Relaxed point defects in Mg3As2O8 (R-3m)

Each is one defect in a periodic cell, named by the atoms that it adds and removes. Nearby atoms may have rearranged, and its site needn't be the most stable one. Unless it was free, the lattice is the bulk crystal's, which may come from another functional.

Mg in place of one O atom (As12Mg19O47, charge +2), loosely relaxed in r2SCAN:
78
Lattice="-2.9896 1.726 -8.9258 -5.9791 -6.9041 -4.4629 -8.9687 5.1781 0" pbc="T T T"
Mg -17.859 0.026 -13.282
O -9.085 -3.408 -12.253
O -13.627 -0.998 -12.299
Mg -13.521 0.779 -11.373
Mg -11.991 -1.731 -11.16
Mg -10.495 0.867 -11.132
Mg -10.485 -4.219 -10.958
O -12.036 0.027 -10.088
O -10.659 2.677 -10.052
O -10.332 -2.492 -9.971
O -7.506 -2.434 -9.967
O -14.886 -0.088 -10.005
O -8.973 -0.06 -9.991
O -5.919 -0.025 -10.026
O -13.479 2.629 -10.043
As -14.918 -1.721 -9.557
As -8.937 -1.668 -9.469
As -12.047 3.461 -9.527
Mg -6.106 -3.49 -9.011
As -8.988 -5.149 -8.454
As -12.023 0.035 -8.353
As -5.905 -0.027 -8.294
As -9.045 5.106 -8.344
O -10.492 5.863 -7.85
O -7.49 -4.286 -7.768
O -5.916 -1.684 -7.784
O -12.019 -1.569 -7.832
O -10.618 0.817 -7.842
O -7.287 0.758 -7.759
O -13.469 0.876 -7.838
O -12.034 3.445 -7.784
O -5.951 3.406 -7.753
O -9.014 3.5 -7.816
O -10.34 -4.363 -7.697
O -8.947 -1.718 -7.727
O -4.456 0.822 -7.743
Mg -6.028 -5.188 -6.701
Mg -10.474 -2.624 -6.697
Mg -8.992 -0.012 -6.685
Mg -10.479 2.549 -6.731
Mg -7.478 2.569 -6.7
Mg -7.539 -2.59 -6.497
Mg -4.479 -2.57 -6.506
Mg -11.902 5.105 -6.546
O -13.46 -0.88 -5.589
O -10.605 -0.863 -5.624
O -11.99 1.559 -5.624
O -8.985 1.699 -5.623
O -7.559 4.338 -5.584
O -10.354 4.367 -5.554
O -8.953 -3.617 -5.5
O -5.998 -3.492 -5.529
O -7.36 -0.796 -5.54
O -4.554 -0.772 -5.527
O -5.942 1.63 -5.533
As -11.993 -0.054 -5.096
As -5.974 0.017 -5.014
As -8.988 1.678 -3.878
As -6.043 -3.49 -3.782
O -11.991 -0.02 -3.407
O -8.999 0.065 -3.371
O -10.388 2.495 -3.375
O -7.588 2.48 -3.372
O -7.427 -2.649 -3.298
O -4.646 -2.644 -3.334
O -5.992 -0.006 -3.28
O -8.973 5.173 -3.349
O -2.996 0.177 -3.241
Mg -12.041 1.705 -2.416
Mg -7.453 4.246 -2.419
Mg -10.527 4.281 -2.41
Mg -4.482 -0.842 -2.178
Mg -5.945 1.714 -2.221
O -6.049 3.439 -1.158
O -9.045 3.398 -1.105
O -1.509 0.825 -1.046
O -4.387 0.869 -1.02
As -2.972 1.667 -0.577

Mg in place of one O atom (As12Mg19O47, charge +4), loosely relaxed in r2SCAN:
78
Lattice="-2.9896 1.726 -8.9258 -5.9791 -6.9041 -4.4629 -8.9687 5.1781 0" pbc="T T T"
As -14.896 -1.66 -12.826
O -13.488 -0.886 -12.302
O -16.269 -0.785 -12.314
O -8.935 -3.484 -12.198
O -11.942 -3.443 -12.139
Mg -13.433 0.882 -11.216
Mg -16.298 0.858 -11.067
Mg -10.501 0.868 -11.146
Mg -11.975 -1.706 -11.044
Mg -6.005 -1.771 -10.943
O -11.97 0.04 -10.078
O -13.34 2.688 -10.084
O -10.557 2.691 -10.088
O -10.386 -2.615 -9.979
O -7.603 -2.635 -9.957
O -9.025 -0.193 -9.977
O -14.961 -0.108 -10.005
O -5.964 0.036 -9.986
As -11.949 3.489 -9.553
As -9 -1.802 -9.453
Mg -11.9 6.776 -8.799
As -11.954 0.066 -8.341
As -5.983 0.094 -8.238
O -11.968 3.504 -7.868
O -8.888 3.615 -7.904
O -7.746 -4.535 -7.762
O -11.952 -1.555 -7.843
O -6.03 -1.535 -7.781
O -13.366 0.863 -7.843
O -10.557 0.866 -7.84
O -7.408 0.917 -7.831
O -4.591 0.975 -7.785
O -8.982 -1.75 -7.718
Mg -10.419 2.706 -6.952
Mg -13.418 -2.551 -6.896
Mg -14.906 0.063 -6.857
Mg -13.478 2.677 -6.892
Mg -10.516 -2.473 -6.651
Mg -9.009 0.052 -6.71
Mg -7.459 -2.495 -6.598
Mg -7.527 2.613 -6.613
Mg -4.616 2.545 -6.449
O -11.971 -3.413 -5.655
O -5.956 -3.499 -5.561
O -13.451 -0.785 -5.564
O -10.64 -0.722 -5.587
O -12.04 1.717 -5.594
O -9.079 1.775 -5.636
O -10.389 4.31 -5.561
O -7.587 4.381 -5.566
O -7.398 -5.983 -5.478
O -8.887 -3.534 -5.547
O -4.65 -0.92 -5.484
O -7.454 -0.791 -5.519
O -6.03 1.548 -5.508
As -12.024 0.073 -5.072
As -9.008 5.165 -5.085
As -6.027 -0.066 -4.992
As -8.739 -5.068 -4.881
Mg -3.02 -1.674 -4.593
As -9.084 1.74 -3.908
As -5.925 -3.527 -3.821
O -4.534 2.49 -3.469
O -9.015 0.145 -3.383
O -10.525 2.574 -3.382
O -7.712 2.589 -3.402
O -7.325 -2.753 -3.308
O -4.509 -2.689 -3.298
O -3.052 -0.115 -3.325
O -11.985 0.07 -3.334
O -9.027 5.191 -3.335
O -5.971 -0.026 -3.235
As -3.215 1.563 -3.051
Mg -6.187 1.796 -2.341
Mg -10.444 4.253 -2.217
Mg -4.6 -0.968 -2.006
O -4.028 1.067 -1.358
O -8.951 3.45 -1.12

Mg in place of one O atom (As12Mg19O47, charge -2), loosely relaxed in r2SCAN:
78
Lattice="-2.9896 1.726 -8.9258 -5.9791 -6.9041 -4.4629 -8.9687 5.1781 0" pbc="T T T"
O -9.005 -3.356 -12.352
O -13.534 -0.982 -12.235
Mg -16.426 0.87 -11.273
Mg -11.991 -1.773 -10.95
Mg -13.504 0.906 -10.958
Mg -10.444 0.945 -11.019
O -10.364 -2.585 -10.188
O -7.498 -2.531 -10.242
O -8.944 -0.08 -10.164
O -8.93 -5.129 -10.098
O -5.987 0.004 -10.101
O -13.576 -2.514 -10.012
O -14.988 -0.103 -10.036
O -13.369 2.733 -10.027
O -10.54 2.743 -10.049
O -11.979 -0.073 -9.887
As -8.93 -1.746 -9.813
As -11.954 3.519 -9.539
As -8.96 -5.146 -8.353
As -5.942 0.004 -8.361
As -8.977 5.132 -8.323
O -8.96 -1.74 -8.152
As -12.021 0.052 -8.186
O -4.541 0.808 -7.867
O -7.304 0.859 -7.851
O -10.331 -4.307 -7.833
O -7.571 -4.33 -7.822
O -14.953 -1.639 -7.777
O -6.024 -1.58 -7.767
O -13.441 0.883 -7.796
O -10.626 0.915 -7.784
O -6.015 3.426 -7.773
O -11.967 3.485 -7.79
O -8.981 3.536 -7.798
O -10.362 5.973 -7.828
O -11.907 -1.545 -7.628
Mg -8.965 0.168 -7.078
Mg -7.603 -2.515 -6.865
Mg -10.333 -2.527 -6.841
Mg -6.011 -5.127 -6.664
Mg -3.003 0.014 -6.677
Mg -4.504 2.544 -6.728
Mg -13.448 -2.48 -6.584
Mg -4.496 -2.505 -6.614
Mg -7.449 2.583 -6.591
Mg -10.525 2.608 -6.545
O -8.951 -1.315 -5.978
O -6.101 -3.356 -5.66
O -8.971 1.753 -5.745
O -11.867 -3.375 -5.589
O -4.513 -0.722 -5.569
O -5.9 1.683 -5.58
O -10.396 4.423 -5.579
O -8.989 -3.676 -5.521
O -13.461 -0.703 -5.543
O -12.066 1.67 -5.545
As -11.871 -0.031 -5.106
As -6.081 -0.013 -5.12
As -8.997 5.194 -5.043
Mg -9.005 -1.978 -4.318
As -5.993 -3.471 -3.937
As -8.849 1.744 -3.809
O -7.41 -2.688 -3.372
O -4.627 -2.622 -3.427
O -2.959 0.153 -3.364
O -10.35 2.689 -3.394
O -11.955 0.013 -3.282
O -5.965 0.086 -3.289
O -7.474 2.842 -3.323
O -9.011 -0.572 -3.131
Mg -4.491 -0.822 -2.353
Mg -11.882 1.784 -2.43
Mg -6.011 1.844 -2.372
Mg -10.434 4.314 -2.261
O -4.446 0.876 -1.148
O -1.611 0.868 -1.114
O -8.97 3.423 -1.067
As -3.038 1.609 -0.587

Mg in place of one O atom (As12Mg19O47, charge -4), loosely relaxed in r2SCAN:
78
Lattice="-2.9896 1.726 -8.9258 -5.9791 -6.9041 -4.4629 -8.9687 5.1781 0" pbc="T T T"
O -9.061 -3.492 -12.355
O -13.506 -0.922 -12.246
Mg -16.47 0.891 -11.27
Mg -12.027 -1.847 -10.996
Mg -13.572 0.892 -10.988
Mg -10.551 0.888 -11.038
O -7.355 -2.593 -10.234
O -8.982 0.125 -10.16
O -8.938 -5.187 -10.051
As -8.872 -1.665 -10.13
O -5.946 -0.07 -10.099
O -15.006 -0.168 -10
O -13.388 2.673 -9.986
O -10.594 2.651 -9.999
O -10.49 -2.63 -9.937
O -12.103 -0.049 -9.948
As -11.988 3.468 -9.496
O -8.764 -1.629 -8.396
As -5.923 -0.062 -8.36
As -8.97 5.177 -8.281
As -12.157 0.051 -8.231
O -7.312 0.739 -7.875
Mg -10.434 -2.557 -7.825
O -12.111 -1.565 -7.756
O -5.924 -1.65 -7.761
O -10.704 0.775 -7.797
O -4.551 0.762 -7.797
O -9.029 3.572 -7.785
O -7.597 -4.371 -7.708
O -14.975 -1.692 -7.735
O -13.541 0.873 -7.724
O -11.993 3.433 -7.743
O -6.053 3.37 -7.718
O -10.367 5.983 -7.748
Mg -8.989 -0.105 -7.044
Mg -7.597 -2.481 -6.929
Mg -7.562 2.48 -6.805
Mg -4.534 2.571 -6.72
Mg -11.957 5.167 -6.691
Mg -10.54 2.525 -6.616
Mg -4.57 -2.585 -6.455
Mg -13.427 -2.511 -6.509
Mg -6.067 -5.18 -6.407
O -9.445 -1.99 -6.234
O -9.046 1.566 -5.971
O -4.577 -0.715 -5.555
O -6.004 1.661 -5.598
O -7.659 4.294 -5.551
O -11.938 -3.418 -5.502
O -13.398 -0.756 -5.519
O -7.358 -0.794 -5.546
O -12.043 1.652 -5.533
O -10.43 4.345 -5.539
O -6.159 -3.403 -5.428
As -8.978 -5.088 -5.094
As -11.816 -0.053 -5.128
As -5.995 0.068 -5.04
As -9.025 5.126 -5.004
Mg -9.01 -1.704 -4.472
As -8.64 1.691 -3.876
As -2.931 1.654 -3.85
As -6.049 -3.454 -3.589
O -4.53 -2.52 -3.487
O -7.679 -2.64 -3.363
O -2.937 0.037 -3.377
O -4.354 2.404 -3.351
O -11.964 -0.033 -3.319
O -6.015 0.068 -3.315
O -10.148 2.51 -3.318
O -9.111 -0.308 -3.193
O -7.342 2.787 -3.119
Mg -11.888 1.746 -2.468
Mg -4.478 -0.814 -2.245
Mg -10.417 4.249 -2.214
Mg -5.939 1.78 -2.113
O -1.659 0.759 -1.093
O -4.403 0.86 -1.106
O -8.979 3.38 -0.984

Mg in place of one O atom (As12Mg19O47, charge +3, atomic moments summing to 0.8 μB), loosely relaxed in r2SCAN:
78
Lattice="-2.9896 1.726 -8.9258 -5.9791 -6.9041 -4.4629 -8.9687 5.1781 0" pbc="T T T"
As -14.929 -1.639 -12.805
O -13.524 -0.86 -12.282
O -16.309 -0.759 -12.316
O -8.94 -3.473 -12.215
O -11.948 -3.444 -12.22
Mg -13.438 0.89 -11.188
Mg -10.497 0.872 -11.155
Mg -11.971 -1.718 -11.133
Mg -16.327 0.863 -11.077
Mg -6.011 -1.756 -10.948
O -11.963 0.017 -10.078
O -13.347 2.69 -10.076
O -10.563 2.679 -10.069
O -10.378 -2.626 -9.978
O -7.612 -2.622 -9.975
O -13.547 -2.528 -10.032
O -9.011 -0.169 -9.989
O -14.979 -0.114 -10.01
O -5.976 0.03 -9.989
As -9.002 -1.774 -9.465
As -11.95 3.491 -9.549
Mg -11.943 6.792 -8.823
As -11.937 0.039 -8.337
As -5.992 0.07 -8.24
O -11.974 3.496 -7.862
O -11.931 -1.578 -7.83
O -6.031 -1.56 -7.787
O -13.346 0.842 -7.834
O -10.55 0.854 -7.826
O -7.402 0.866 -7.759
O -4.59 0.936 -7.793
O -8.949 3.657 -7.835
O -7.641 -4.426 -7.681
O -8.981 -1.734 -7.73
Mg -13.398 -2.589 -6.897
Mg -13.486 2.671 -6.882
Mg -10.442 2.692 -6.91
Mg -14.911 0.055 -6.838
Mg -9.002 0.038 -6.681
Mg -7.511 2.62 -6.667
Mg -10.471 -2.547 -6.646
Mg -7.488 -2.548 -6.595
Mg -4.62 2.575 -6.563
O -5.95 -3.495 -5.561
O -11.986 -3.401 -5.624
O -13.449 -0.78 -5.562
O -10.639 -0.735 -5.583
O -12.025 1.723 -5.58
O -9.053 1.782 -5.617
O -7.477 -6.019 -5.512
O -8.943 -3.565 -5.536
O -4.639 -0.912 -5.484
O -7.435 -0.799 -5.518
O -5.972 1.577 -5.491
O -10.396 4.323 -5.533
As -12.017 0.07 -5.067
As -8.989 5.155 -5.088
As -8.934 -5.177 -5.029
As -6.016 -0.047 -4.994
Mg -3.033 -1.648 -4.546
As -9.05 1.749 -3.884
As -5.941 -3.513 -3.825
As -3.034 1.666 -3.839
O -9.026 0.144 -3.374
O -7.654 2.543 -3.363
O -10.498 2.591 -3.368
O -7.322 -2.723 -3.298
O -4.514 -2.68 -3.304
O -5.985 -0.029 -3.25
O -3.034 -0.019 -3.287
O -11.988 0.075 -3.328
O -8.995 5.185 -3.34
O -4.397 2.482 -3.213
Mg -1.502 -0.859 -2.215
Mg -6.029 1.729 -2.2
Mg -4.575 -0.853 -1.993
O -4.351 0.927 -1.071
O -8.96 3.449 -1.124

Mg in place of one O atom (As12Mg19O47, charge -1, atomic moments summing to 0.8 μB), loosely relaxed in r2SCAN:
78
Lattice="-2.9896 1.726 -8.9258 -5.9791 -6.9041 -4.4629 -8.9687 5.1781 0" pbc="T T T"
As -14.929 -1.736 -12.781
O -9.036 -3.311 -12.355
O -16.323 -0.923 -12.281
O -13.506 -0.912 -12.23
Mg -16.441 0.876 -11.276
Mg -11.997 -1.797 -10.956
Mg -13.529 0.939 -10.957
Mg -10.422 0.962 -11.015
O -10.37 -2.575 -10.193
O -7.504 -2.543 -10.238
O -8.929 -5.132 -10.091
O -8.95 -0.084 -10.137
O -5.979 -0.008 -10.108
O -14.984 -0.116 -10.035
O -11.979 -0.033 -9.962
O -13.363 2.728 -10.009
O -10.542 2.733 -10.027
As -8.931 -1.757 -9.811
As -11.951 3.521 -9.519
As -5.931 0.005 -8.363
As -8.953 -5.157 -8.346
As -12.027 0.041 -8.236
O -8.959 -1.763 -8.15
O -4.531 0.804 -7.862
O -7.298 0.86 -7.855
O -10.324 -4.318 -7.817
O -7.569 -4.338 -7.81
O -14.952 -1.678 -7.775
O -6.03 -1.575 -7.765
O -13.437 0.863 -7.815
O -10.635 0.899 -7.81
O -6.01 3.431 -7.765
O -11.961 3.487 -7.777
O -8.943 3.575 -7.788
O -11.914 -1.562 -7.694
Mg -8.966 0.13 -7.167
Mg -7.609 -2.517 -6.853
Mg -10.327 -2.525 -6.836
Mg -6.016 -5.139 -6.657
Mg -2.995 0.009 -6.657
Mg -4.503 2.542 -6.724
Mg -13.451 -2.503 -6.602
Mg -4.506 -2.501 -6.613
Mg -10.536 2.594 -6.561
Mg -7.436 2.566 -6.596
O -8.969 -1.287 -5.983
O -8.975 1.724 -5.721
O -11.862 -3.365 -5.586
O -6.113 -3.343 -5.649
O -13.47 -0.72 -5.553
O -4.506 -0.722 -5.563
O -5.897 1.68 -5.573
O -10.391 4.389 -5.563
O -8.984 -3.65 -5.491
O -12.078 1.668 -5.548
O -7.59 4.374 -5.534
As -11.886 -0.04 -5.127
As -6.069 -0.018 -5.116
As -8.996 5.181 -5.044
Mg -9.002 -1.885 -4.307
As -6.024 -3.427 -3.928
As -8.867 1.672 -3.868
O -7.442 -2.606 -3.365
O -4.65 -2.601 -3.412
O -2.952 0.138 -3.362
O -10.307 2.556 -3.376
O -11.968 0.011 -3.289
O -5.958 0.083 -3.274
O -7.518 2.695 -3.314
O -9.013 -0.293 -3.199
Mg -11.923 1.761 -2.4
Mg -4.486 -0.814 -2.328
Mg -5.97 1.812 -2.319
Mg -10.431 4.293 -2.261
O -4.432 0.884 -1.133
O -1.611 0.865 -1.113
O -8.961 3.413 -1.082
As -3.024 1.625 -0.579

Mg in place of one O atom (As12Mg19O47, charge -3, atomic moments summing to 0.8 μB), loosely relaxed in r2SCAN:
78
Lattice="-2.9896 1.726 -8.9258 -5.9791 -6.9041 -4.4629 -8.9687 5.1781 0" pbc="T T T"
O -9.049 -3.488 -12.372
O -13.507 -0.902 -12.268
Mg -16.471 0.879 -11.282
Mg -12.009 -1.833 -10.991
Mg -13.577 0.906 -10.981
Mg -10.513 0.892 -11.039
O -7.364 -2.611 -10.231
O -8.94 -5.191 -10.056
As -8.87 -1.669 -10.135
O -5.965 -0.066 -10.082
O -8.967 0.12 -10.145
O -15.003 -0.164 -10.004
O -12.074 0.001 -9.964
O -10.591 2.645 -9.998
O -13.377 2.68 -10.009
O -10.473 -2.623 -9.935
As -11.983 3.467 -9.49
O -8.741 -1.633 -8.396
As -5.948 -0.045 -8.344
As -8.966 5.162 -8.298
As -12.127 0.062 -8.233
Mg -10.411 -2.557 -7.828
O -12.103 -1.57 -7.792
O -5.931 -1.635 -7.754
O -10.664 0.767 -7.757
O -7.334 0.766 -7.836
O -4.561 0.765 -7.801
O -9.007 3.557 -7.769
O -10.361 5.963 -7.764
O -7.6 -4.381 -7.705
O -13.516 0.876 -7.733
O -11.989 3.43 -7.743
O -6.041 3.393 -7.711
Mg -8.967 -0.134 -7.028
Mg -7.588 -2.499 -6.926
Mg -7.523 2.508 -6.764
Mg -4.52 2.576 -6.73
Mg -11.96 5.168 -6.692
Mg -13.44 -2.542 -6.557
Mg -10.537 2.535 -6.598
Mg -4.572 -2.587 -6.452
Mg -6.063 -5.182 -6.399
O -9.452 -1.991 -6.231
O -9.017 1.588 -5.779
O -4.57 -0.722 -5.557
O -5.997 1.662 -5.585
O -13.387 -0.783 -5.539
O -7.368 -0.775 -5.543
O -12.033 1.639 -5.543
O -10.419 4.339 -5.543
O -7.646 4.306 -5.546
O -6.17 -3.393 -5.411
As -8.976 -5.085 -5.092
As -11.826 -0.067 -5.129
As -5.98 0.063 -5.047
As -9.021 5.134 -5.008
Mg -9.013 -1.704 -4.481
As -8.795 1.663 -3.877
As -2.936 1.652 -3.854
As -6.044 -3.444 -3.57
O -4.52 -2.517 -3.496
O -2.941 0.034 -3.383
O -4.364 2.4 -3.351
O -7.692 -2.585 -3.342
O -9.081 -0.162 -3.267
O -11.948 -0.037 -3.318
O -6.021 0.058 -3.32
O -10.23 2.508 -3.345
O -8.993 5.193 -3.273
O -7.44 2.651 -3.207
Mg -11.936 1.743 -2.443
Mg -4.473 -0.816 -2.247
Mg -10.445 4.273 -2.194
Mg -5.931 1.739 -2.119
O -1.658 0.769 -1.088
O -4.398 0.86 -1.101
O -5.984 3.448 -1.068
O -8.974 3.367 -1.026

Mg in place of one As atom (As11Mg19O48, charge -3), relaxed in r2SCAN:
78
Lattice="-2.9896 1.726 -8.9258 -5.9791 -6.9041 -4.4629 -8.9687 5.1781 0" pbc="T T T"
O -8.961 -3.31 -12.278
O -13.532 -0.915 -12.259
Mg -11.942 -1.736 -11.192
Mg -13.458 0.855 -11.155
Mg -7.519 -4.327 -11.085
Mg -10.436 0.863 -11.145
O -10.379 -2.486 -10.07
O -7.554 -2.504 -10.058
O -14.903 -0.119 -10.057
O -11.942 0.014 -10.062
O -13.355 2.642 -10.053
O -8.958 -0.099 -10.043
O -5.989 -0.048 -10.022
O -10.558 2.655 -10.046
As -14.943 -1.728 -9.534
As -8.964 -1.728 -9.54
As -11.961 3.469 -9.546
As -11.94 0.02 -8.31
As -6.001 -0.014 -8.299
As -8.961 5.175 -8.295
O -8.975 -1.688 -7.8
O -11.959 -1.588 -7.813
O -5.988 -1.63 -7.801
O -13.328 0.844 -7.82
O -10.531 0.83 -7.809
O -7.415 0.793 -7.8
O -4.604 0.785 -7.816
O -5.967 3.445 -7.806
O -11.958 3.466 -7.795
O -8.962 3.547 -7.798
O -10.354 5.979 -7.802
O -10.562 -4.257 -7.734
O -7.392 -4.272 -7.72
Mg -6.045 -5.141 -6.737
Mg -10.453 -2.667 -6.744
Mg -7.475 -2.663 -6.74
Mg -4.519 -2.58 -6.709
Mg -8.955 -0.022 -6.683
Mg -10.459 2.598 -6.693
Mg -7.457 2.58 -6.73
Mg -4.455 2.573 -6.67
Mg -3.002 0.044 -6.622
O -3.003 1.734 -5.789
O -5.942 -3.419 -5.557
O -13.375 -0.803 -5.6
O -10.569 -0.814 -5.583
O -7.383 -0.822 -5.582
O -4.6 -0.838 -5.598
O -11.956 1.615 -5.589
O -6.025 1.602 -5.607
O -8.973 1.706 -5.599
O -10.336 4.337 -5.596
O -7.556 4.363 -5.593
O -8.966 -3.53 -5.497
As -11.976 -0.006 -5.082
As -5.975 -0.002 -5.078
Mg -2.997 1.73 -3.857
As -5.977 -3.427 -3.835
As -8.978 1.701 -3.848
O -10.385 2.49 -3.357
O -7.594 2.521 -3.35
O -7.382 -2.604 -3.336
O -4.572 -2.632 -3.335
O -2.986 -0.094 -3.262
O -11.97 -0.007 -3.332
O -6.014 -0.013 -3.338
O -8.973 0.075 -3.348
O -8.924 5.152 -3.337
Mg -4.419 -0.825 -2.279
Mg -1.56 -0.824 -2.276
Mg -5.905 1.757 -2.282
Mg -3.015 -3.428 -2.244
Mg -7.457 4.305 -2.248
O -8.982 3.353 -1.137
O -6.009 3.47 -1.093
O -4.415 0.9 -1.039
O -1.544 0.891 -1.041
As -2.974 1.717 -0.67

Mg in place of one As atom (As11Mg19O48, charge -2, atomic moments summing to 0.8 μB), relaxed in r2SCAN:
78
Lattice="-2.9896 1.726 -8.9258 -5.9791 -6.9041 -4.4629 -8.9687 5.1781 0" pbc="T T T"
As -14.929 -1.734 -12.761
O -8.969 -3.31 -12.297
O -16.324 -0.93 -12.278
O -13.523 -0.919 -12.261
Mg -11.944 -1.736 -11.173
Mg -6.001 -1.721 -11.16
Mg -13.459 0.853 -11.152
Mg -7.517 -4.333 -11.134
Mg -10.448 0.862 -11.148
O -10.383 -2.512 -10.055
O -11.947 0.01 -10.056
O -7.56 -2.528 -10.044
O -14.919 -0.111 -10.043
O -8.968 -0.11 -10.043
O -5.998 -0.05 -10.029
O -13.357 2.638 -10.044
O -10.556 2.649 -10.044
As -8.97 -1.738 -9.539
As -11.96 3.46 -9.543
Mg -8.974 -5.17 -8.382
As -11.945 0.018 -8.307
As -6.007 -0.014 -8.303
O -8.973 -1.699 -7.797
O -11.964 -1.593 -7.808
O -5.984 -1.628 -7.792
O -13.334 0.842 -7.81
O -10.537 0.827 -7.806
O -7.413 0.802 -7.802
O -4.609 0.792 -7.834
O -5.971 3.447 -7.811
O -11.955 3.464 -7.794
O -8.954 3.544 -7.799
O -7.4 -4.276 -7.712
Mg -6.004 -5.146 -6.719
Mg -10.468 -2.629 -6.727
Mg -7.465 -2.625 -6.72
Mg -4.5 -2.573 -6.697
Mg -8.961 -0.013 -6.686
Mg -2.995 0.047 -6.672
Mg -10.457 2.6 -6.69
Mg -7.459 2.583 -6.71
Mg -4.451 2.569 -6.704
O -2.999 1.731 -5.816
O -11.978 -3.44 -5.562
O -5.944 -3.411 -5.564
O -13.37 -0.801 -5.592
O -10.564 -0.813 -5.581
O -7.377 -0.81 -5.582
O -4.58 -0.82 -5.581
O -11.953 1.619 -5.581
O -6.006 1.617 -5.592
O -8.972 1.712 -5.593
O -10.352 4.347 -5.581
O -7.56 4.365 -5.586
O -8.965 -3.544 -5.545
As -11.969 -0.003 -5.08
As -5.97 0.006 -5.076
As -8.967 5.178 -5.07
As -5.979 -3.422 -3.839
As -8.978 1.706 -3.844
O -7.389 -2.611 -3.338
O -4.571 -2.635 -3.328
O -2.986 -0.085 -3.255
O -11.968 -0.009 -3.331
O -6.004 -0.01 -3.334
O -8.973 0.083 -3.344
O -10.386 2.496 -3.347
O -7.591 2.527 -3.344
O -4.567 2.638 -3.262
O -8.939 5.16 -3.331
Mg -4.451 -0.856 -2.256
Mg -1.531 -0.861 -2.254
Mg -5.945 1.75 -2.264
Mg -7.465 4.31 -2.234
O -4.401 0.905 -1.087
O -1.566 0.901 -1.094
O -8.979 3.349 -1.128
As -2.98 1.721 -0.657

As in place of one O atom (As13Mg18O47, charge +1), loosely relaxed in r2SCAN:
78
Lattice="-2.9896 1.726 -8.9258 -5.9791 -6.9041 -4.4629 -8.9687 5.1781 0" pbc="T T T"
O -11.972 -3.417 -12.252
O -8.958 -3.393 -12.27
O -13.623 -0.891 -12.33
Mg -10.457 -4.314 -11.164
Mg -16.455 0.856 -11.192
Mg -11.936 -1.717 -11.092
Mg -10.458 0.837 -11.091
Mg -13.557 0.922 -10.961
O -13.552 -2.512 -10.073
O -5.966 0.01 -10.062
O -10.582 2.633 -10.074
O -10.391 -2.553 -10.012
O -7.563 -2.538 -10.047
O -14.994 -0.125 -10.043
O -8.964 -0.082 -10.011
O -11.97 0.008 -10.004
O -13.37 2.69 -10.043
As -8.966 -1.728 -9.593
As -11.962 3.469 -9.533
As -11.972 0.01 -8.251
As -5.938 0.012 -8.327
As -9.076 5.141 -8.346
O -7.57 -4.399 -7.807
O -14.946 -1.721 -7.795
O -8.953 -1.736 -7.841
O -5.954 -1.6 -7.806
O -13.386 0.826 -7.831
O -7.331 0.849 -7.834
O -4.552 0.824 -7.806
O -11.963 3.446 -7.794
O -9.015 3.533 -7.828
O -10.45 5.968 -7.834
O -11.933 -1.602 -7.722
O -10.557 0.781 -7.724
Mg -10.455 -2.69 -6.897
Mg -7.416 -2.622 -6.853
Mg -8.876 0.042 -6.896
Mg -5.966 -5.182 -6.658
Mg -4.473 -2.599 -6.656
Mg -2.999 -0.01 -6.692
Mg -7.489 2.621 -6.705
Mg -13.469 -2.514 -6.615
Mg -10.536 2.564 -6.613
O -8.965 -3.555 -5.593
O -11.951 -3.445 -5.624
O -6.001 -3.439 -5.595
O -7.382 -0.814 -5.591
O -4.573 -0.8 -5.567
O -5.997 1.625 -5.581
O -8.97 1.716 -5.621
O -2.991 1.71 -5.6
O -10.379 4.358 -5.583
O -13.444 -0.756 -5.549
O -12.047 1.66 -5.546
As -11.903 -0.036 -5.079
As -5.952 0.019 -5.062
As -8.987 5.17 -5.071
As -9.18 -1.601 -4.554
As -5.886 -3.507 -3.851
As -2.979 1.685 -3.865
As -8.991 1.838 -3.881
O -9.031 0.162 -3.401
O -4.4 2.472 -3.37
O -10.394 2.614 -3.371
O -7.567 2.586 -3.362
O -7.259 -2.714 -3.27
O -4.532 -2.629 -3.345
O -6.014 -0.007 -3.325
O -2.988 0.078 -3.343
O -12.002 0.025 -3.235
Mg -11.96 1.74 -2.266
Mg -4.481 -0.869 -2.238
Mg -1.491 -0.85 -2.227
Mg -6.016 1.722 -2.241
O -4.407 0.931 -1.12
O -1.595 0.91 -1.105
O -8.964 3.355 -1.118
As -2.995 1.695 -0.6
